Relaxed structures from a DFT study of NH2 adsorbed on Ni/Si-terminated NiSi(111)

They can include metastable forms and reference structures, such as a clean host or a free molecule. Learned potentials proposed many of the starting structures, and made any amorphous part.

A slab (H2NNi42Si48), relaxed in rev-vdW-DF2 with the first 51 atoms held:
93
Lattice="12.2077 0 0 -3.6401 9.4845 0 0 0 25" pbc="T T F"
Si 10.925 0.632 6
Si 5.643 3.794 6
Si 0.36 6.955 6
Ni 10.224 2.833 6.214
Ni 4.942 5.995 6.214
Ni -0.341 9.156 6.214
Si 5.426 0.475 6.349
Si 0.144 3.637 6.349
Si 7.069 6.798 6.349
Si 1.746 1.488 6.425
Si 8.671 4.65 6.425
Si 3.389 7.811 6.425
Ni 3.874 2.291 6.56
Ni -1.409 5.453 6.56
Ni 5.516 8.614 6.56
Si 8.455 1.331 6.774
Si 3.172 4.492 6.774
Si -2.11 7.654 6.774
Ni 6.365 2.25 7.511
Ni 1.083 5.412 7.511
Ni 8.008 8.573 7.511
Ni -0.119 1.743 7.78
Ni 6.806 4.905 7.78
Ni 1.523 8.066 7.78
Si 9.998 2.662 8.517
Si 4.716 5.824 8.517
Si -0.567 8.985 8.517
Ni 2.372 1.702 8.731
Ni 9.297 4.863 8.731
Ni 4.015 8.025 8.731
Si 6.102 0.357 8.942
Si 4.499 2.505 8.866
Si 0.82 3.518 8.942
Si -0.783 5.667 8.866
Si 7.745 6.68 8.942
Si 6.142 8.828 8.866
Ni 8.229 1.16 9.077
Ni 2.947 4.321 9.077
Ni -2.336 7.483 9.077
Si 0.603 0.2 9.291
Si 7.528 3.361 9.291
Si 2.246 6.522 9.291
Ni 10.721 1.119 10.028
Ni 5.438 4.28 10.028
Ni 0.156 7.441 10.028
Ni 4.236 0.612 10.296
Ni -1.046 3.773 10.296
Ni 5.879 6.934 10.296
Si 2.147 1.531 11.033
Si 9.072 4.692 11.033
Si 3.789 7.854 11.033
Ni 6.726 0.559 11.226
Ni 8.364 6.877 11.225
Ni 1.423 3.726 11.258
Si 8.868 1.356 11.426
Si 3.573 4.501 11.416
Si -1.706 7.676 11.406
Si 5.172 2.368 11.497
Si -0.116 5.544 11.456
Si 6.814 8.69 11.484
Ni 0.383 0.001 11.567
Ni 7.315 3.166 11.578
Ni 2.022 6.33 11.578
Si -0.324 2.215 11.773
Si 6.603 5.385 11.797
Si 1.327 8.552 11.793
Ni 4.48 6.298 12.543
Ni -0.796 9.464 12.543
Ni 9.759 3.146 12.632
Ni -2 5.793 12.818
Ni 4.925 8.927 12.85
Ni 3.274 2.616 12.861
Si 6.557 0.3 13.63
Si 1.233 3.445 13.649
Si 8.195 6.591 13.629
Ni 5.717 2.531 13.725
Ni 0.435 5.682 13.68
Ni 7.374 8.83 13.708
Si 0.937 0.036 13.928
Ni -0.499 1.848 13.944
Si 7.837 3.254 13.942
Si 2.568 6.36 13.935
Si 9.497 1.206 13.999
Si 4.199 4.401 14.03
Ni 6.397 5.04 13.992
Si -1.06 7.552 14.014
Ni 1.147 8.188 13.984
Si 4.197 0.909 14.241
Si 5.837 7.238 14.235
Si -1.144 4.151 14.28
N -1.516 4.091 15.96
H 9.985 3.471 16.35
H -0.905 4.493 16.666

A slab (H2NNi42Si48), relaxed in rev-vdW-DF2 with the first 51 atoms held:
93
Lattice="12.2077 0 0 -3.6401 9.4845 0 0 0 25" pbc="T T F"
Si 10.925 0.632 6
Si 5.643 3.794 6
Si 0.36 6.955 6
Ni 10.224 2.833 6.214
Ni 4.942 5.995 6.214
Ni -0.341 9.156 6.214
Si 5.426 0.475 6.349
Si 0.144 3.637 6.349
Si 7.069 6.798 6.349
Si 1.746 1.488 6.425
Si 8.671 4.65 6.425
Si 3.389 7.811 6.425
Ni 3.874 2.291 6.56
Ni -1.409 5.453 6.56
Ni 5.516 8.614 6.56
Si 8.455 1.331 6.774
Si 3.172 4.492 6.774
Si -2.11 7.654 6.774
Ni 6.365 2.25 7.511
Ni 1.083 5.412 7.511
Ni 8.008 8.573 7.511
Ni -0.119 1.743 7.78
Ni 6.806 4.905 7.78
Ni 1.523 8.066 7.78
Si 9.998 2.662 8.517
Si 4.716 5.824 8.517
Si -0.567 8.985 8.517
Ni 2.372 1.702 8.731
Ni 9.297 4.863 8.731
Ni 4.015 8.025 8.731
Si 6.102 0.357 8.942
Si 4.499 2.505 8.866
Si 0.82 3.518 8.942
Si -0.783 5.667 8.866
Si 7.745 6.68 8.942
Si 6.142 8.828 8.866
Ni 8.229 1.16 9.077
Ni 2.947 4.321 9.077
Ni -2.336 7.483 9.077
Si 0.603 0.2 9.291
Si 7.528 3.361 9.291
Si 2.246 6.522 9.291
Ni 10.721 1.119 10.028
Ni 5.438 4.28 10.028
Ni 0.156 7.441 10.028
Ni 4.236 0.612 10.296
Ni -1.046 3.773 10.296
Ni 5.879 6.934 10.296
Si 2.147 1.531 11.033
Si 9.072 4.692 11.033
Si 3.789 7.854 11.033
Ni 6.721 0.556 11.211
Ni 1.457 3.726 11.206
Ni 8.364 6.869 11.229
Si 8.851 1.345 11.409
Si 3.587 4.522 11.409
Si -1.707 7.666 11.414
Si 5.17 2.365 11.477
Si -0.11 5.528 11.494
Si 6.811 8.682 11.498
Ni 0.382 0.008 11.58
Ni 7.314 3.155 11.574
Ni 2.024 6.331 11.573
Si -0.293 2.238 11.777
Si 6.586 5.389 11.799
Si 1.326 8.549 11.792
Ni -0.799 9.464 12.544
Ni 9.749 3.133 12.578
Ni 4.477 6.317 12.563
Ni 3.291 2.631 12.843
Ni -2.008 5.778 12.862
Ni 4.927 8.962 12.89
Si 6.525 0.285 13.603
Si 1.278 3.483 13.604
Si 8.174 6.613 13.632
Ni 5.734 2.558 13.692
Ni 0.433 5.71 13.717
Ni 7.38 8.848 13.741
Si 7.847 3.405 13.931
Si 2.562 6.418 13.943
Si 0.946 0.041 13.952
Si 9.608 1.194 13.967
Ni -0.446 1.877 13.965
Si 4.178 4.417 14.039
Ni 6.365 5.091 14.012
Si -1.079 7.569 14.023
Ni 1.118 8.209 13.982
Si 4.205 0.942 14.23
Si -1.059 4.083 14.255
Si 5.812 7.281 14.278
N 8.605 2.202 15.262
H 7.897 1.715 15.825
H 9.285 2.676 15.877

A slab (H2NNi42Si48), relaxed in rev-vdW-DF2 with the first 51 atoms held:
93
Lattice="12.2077 0 0 -3.6401 9.4845 0 0 0 25" pbc="T T F"
Si 10.925 0.632 6
Si 5.643 3.794 6
Si 0.36 6.955 6
Ni 10.224 2.833 6.214
Ni 4.942 5.995 6.214
Ni -0.341 9.156 6.214
Si 5.426 0.475 6.349
Si 0.144 3.637 6.349
Si 7.069 6.798 6.349
Si 1.746 1.488 6.425
Si 8.671 4.65 6.425
Si 3.389 7.811 6.425
Ni 3.874 2.291 6.56
Ni -1.409 5.453 6.56
Ni 5.516 8.614 6.56
Si 8.455 1.331 6.774
Si 3.172 4.492 6.774
Si -2.11 7.654 6.774
Ni 6.365 2.25 7.511
Ni 1.083 5.412 7.511
Ni 8.008 8.573 7.511
Ni -0.119 1.743 7.78
Ni 6.806 4.905 7.78
Ni 1.523 8.066 7.78
Si 9.998 2.662 8.517
Si 4.716 5.824 8.517
Si -0.567 8.985 8.517
Ni 2.372 1.702 8.731
Ni 9.297 4.863 8.731
Ni 4.015 8.025 8.731
Si 6.102 0.357 8.942
Si 4.499 2.505 8.866
Si 0.82 3.518 8.942
Si -0.783 5.667 8.866
Si 7.745 6.68 8.942
Si 6.142 8.828 8.866
Ni 8.229 1.16 9.077
Ni 2.947 4.321 9.077
Ni -2.336 7.483 9.077
Si 0.603 0.2 9.291
Si 7.528 3.361 9.291
Si 2.246 6.522 9.291
Ni 10.721 1.119 10.028
Ni 5.438 4.28 10.028
Ni 0.156 7.441 10.028
Ni 4.236 0.612 10.296
Ni -1.046 3.773 10.296
Ni 5.879 6.934 10.296
Si 2.147 1.531 11.033
Si 9.072 4.692 11.033
Si 3.789 7.854 11.033
Ni 1.44 3.715 11.224
Ni 8.369 6.882 11.226
Ni 6.706 0.564 11.258
Si 8.856 1.339 11.416
Si 3.576 4.515 11.406
Si -1.698 7.68 11.425
Si 5.167 2.382 11.456
Si -0.112 5.528 11.484
Si 6.814 8.691 11.497
Ni 0.39 0.005 11.578
Ni 7.304 3.169 11.578
Ni 2.026 6.323 11.566
Si -0.322 2.223 11.797
Si 6.61 5.391 11.793
Si 1.319 8.538 11.774
Ni 9.763 3.136 12.542
Ni 4.486 6.303 12.543
Ni -0.807 9.469 12.632
Ni 3.282 2.632 12.817
Ni -2.001 5.765 12.85
Ni 4.916 8.939 12.862
Si 6.515 0.284 13.648
Si 1.27 3.431 13.629
Si 8.2 6.624 13.63
Ni 5.718 2.522 13.679
Ni 0.448 5.669 13.709
Ni 7.359 8.854 13.725
Si 0.912 0.089 13.943
Si 7.852 3.199 13.935
Si 2.579 6.358 13.928
Ni 1.144 8.171 13.944
Si 9.482 1.24 14.03
Ni -0.527 1.878 13.992
Si 4.223 4.391 14.015
Ni 6.43 5.027 13.984
Si -1.067 7.529 13.998
Si -1.089 4.076 14.236
Si 5.839 7.232 14.242
Si 4.138 0.993 14.279
N 3.771 0.935 15.961
H 3.055 0.325 16.35
H 4.392 1.323 16.665

A slab (H2NNi42Si48), relaxed in rev-vdW-DF2 with the first 51 atoms held:
93
Lattice="12.2077 0 0 -3.6401 9.4845 0 0 0 25" pbc="T T F"
Si 10.925 0.632 6
Si 5.643 3.794 6
Si 0.36 6.955 6
Ni 10.224 2.833 6.214
Ni 4.942 5.995 6.214
Ni -0.341 9.156 6.214
Si 5.426 0.475 6.349
Si 0.144 3.637 6.349
Si 7.069 6.798 6.349
Si 1.746 1.488 6.425
Si 8.671 4.65 6.425
Si 3.389 7.811 6.425
Ni 3.874 2.291 6.56
Ni -1.409 5.453 6.56
Ni 5.516 8.614 6.56
Si 8.455 1.331 6.774
Si 3.172 4.492 6.774
Si -2.11 7.654 6.774
Ni 6.365 2.25 7.511
Ni 1.083 5.412 7.511
Ni 8.008 8.573 7.511
Ni -0.119 1.743 7.78
Ni 6.806 4.905 7.78
Ni 1.523 8.066 7.78
Si 9.998 2.662 8.517
Si 4.716 5.824 8.517
Si -0.567 8.985 8.517
Ni 2.372 1.702 8.731
Ni 9.297 4.863 8.731
Ni 4.015 8.025 8.731
Si 6.102 0.357 8.942
Si 4.499 2.505 8.866
Si 0.82 3.518 8.942
Si -0.783 5.667 8.866
Si 7.745 6.68 8.942
Si 6.142 8.828 8.866
Ni 8.229 1.16 9.077
Ni 2.947 4.321 9.077
Ni -2.336 7.483 9.077
Si 0.603 0.2 9.291
Si 7.528 3.361 9.291
Si 2.246 6.522 9.291
Ni 10.721 1.119 10.028
Ni 5.438 4.28 10.028
Ni 0.156 7.441 10.028
Ni 4.236 0.612 10.296
Ni -1.046 3.773 10.296
Ni 5.879 6.934 10.296
Si 2.147 1.531 11.033
Si 9.072 4.692 11.033
Si 3.789 7.854 11.033
Ni 1.439 3.715 11.225
Ni 8.369 6.882 11.226
Ni 6.706 0.564 11.258
Si 8.856 1.339 11.416
Si 3.576 4.515 11.406
Si -1.698 7.68 11.425
Si 5.167 2.382 11.456
Si -0.112 5.529 11.483
Si 6.814 8.691 11.497
Ni 0.39 0.005 11.578
Ni 7.304 3.169 11.578
Ni 2.026 6.323 11.566
Si -0.322 2.223 11.797
Si 6.61 5.391 11.793
Si 1.318 8.538 11.774
Ni 9.762 3.136 12.542
Ni 4.486 6.302 12.543
Ni -0.807 9.469 12.632
Ni 3.282 2.632 12.818
Ni -2 5.765 12.849
Ni 4.916 8.939 12.862
Si 6.515 0.283 13.648
Si 1.27 3.429 13.629
Si 8.2 6.623 13.63
Ni 5.718 2.521 13.68
Ni 0.448 5.668 13.708
Ni 7.359 8.854 13.725
Si 0.912 0.089 13.943
Si 7.851 3.198 13.935
Si 2.579 6.357 13.927
Ni 1.144 8.17 13.944
Si 9.482 1.24 14.03
Ni -0.527 1.877 13.992
Si 4.224 4.391 14.014
Ni 6.431 5.026 13.983
Si -1.067 7.528 13.998
Si -1.089 4.075 14.236
Si 5.839 7.231 14.241
Si 4.138 0.992 14.28
N 3.767 0.929 15.96
H 3.045 0.322 16.344
H 4.387 1.309 16.669

A slab (H2NNi42Si48), relaxed in rev-vdW-DF2 with the first 51 atoms held:
93
Lattice="12.2077 0 0 -3.6401 9.4845 0 0 0 25" pbc="T T F"
Si 10.925 0.632 6
Si 5.643 3.794 6
Si 0.36 6.955 6
Ni 10.224 2.833 6.214
Ni 4.942 5.995 6.214
Ni -0.341 9.156 6.214
Si 5.426 0.475 6.349
Si 0.144 3.637 6.349
Si 7.069 6.798 6.349
Si 1.746 1.488 6.425
Si 8.671 4.65 6.425
Si 3.389 7.811 6.425
Ni 3.874 2.291 6.56
Ni -1.409 5.453 6.56
Ni 5.516 8.614 6.56
Si 8.455 1.331 6.774
Si 3.172 4.492 6.774
Si -2.11 7.654 6.774
Ni 6.365 2.25 7.511
Ni 1.083 5.412 7.511
Ni 8.008 8.573 7.511
Ni -0.119 1.743 7.78
Ni 6.806 4.905 7.78
Ni 1.523 8.066 7.78
Si 9.998 2.662 8.517
Si 4.716 5.824 8.517
Si -0.567 8.985 8.517
Ni 2.372 1.702 8.731
Ni 9.297 4.863 8.731
Ni 4.015 8.025 8.731
Si 6.102 0.357 8.942
Si 4.499 2.505 8.866
Si 0.82 3.518 8.942
Si -0.783 5.667 8.866
Si 7.745 6.68 8.942
Si 6.142 8.828 8.866
Ni 8.229 1.16 9.077
Ni 2.947 4.321 9.077
Ni -2.336 7.483 9.077
Si 0.603 0.2 9.291
Si 7.528 3.361 9.291
Si 2.246 6.522 9.291
Ni 10.721 1.119 10.028
Ni 5.438 4.28 10.028
Ni 0.156 7.441 10.028
Ni 4.236 0.612 10.296
Ni -1.046 3.773 10.296
Ni 5.879 6.934 10.296
Si 2.147 1.531 11.033
Si 9.072 4.692 11.033
Si 3.789 7.854 11.033
Ni 6.737 0.562 11.173
Ni 1.442 3.734 11.245
Ni 8.368 6.881 11.228
Si 8.862 1.343 11.414
Si 3.58 4.513 11.405
Si -0.108 5.545 11.44
Si -1.706 7.681 11.409
Si 5.174 2.364 11.482
Si 6.801 8.689 11.497
Ni 0.376 0.005 11.572
Ni 7.305 3.168 11.58
Ni 2.035 6.365 11.628
Si -0.321 2.222 11.789
Si 6.604 5.389 11.798
Si 1.332 8.565 11.812
Ni 9.768 3.141 12.534
Ni 4.474 6.301 12.555
Ni -0.781 9.464 12.567
Ni 3.286 2.613 12.829
Ni -1.987 5.779 12.839
Ni 4.9 8.949 12.868
Si 6.567 0.456 13.523
Si 1.255 3.396 13.633
Ni 0.421 5.642 13.649
Si 8.2 6.628 13.629
Ni 5.715 2.59 13.726
Ni 7.357 8.859 13.718
Si 0.927 0.048 13.932
Si 7.871 3.236 13.947
Si 9.48 1.265 14.036
Ni -0.513 1.858 13.982
Si 4.247 4.372 14.041
Ni 6.439 5.056 13.994
Si 2.578 6.094 14.011
Si -1.07 7.557 14.017
Ni 1.124 8.268 14.039
Si -1.106 4.061 14.238
Si 5.83 7.254 14.22
Si 4.18 0.983 14.27
N 2.479 7.386 15.285
H 3.332 7.918 15.497
H 2.029 7.088 16.156
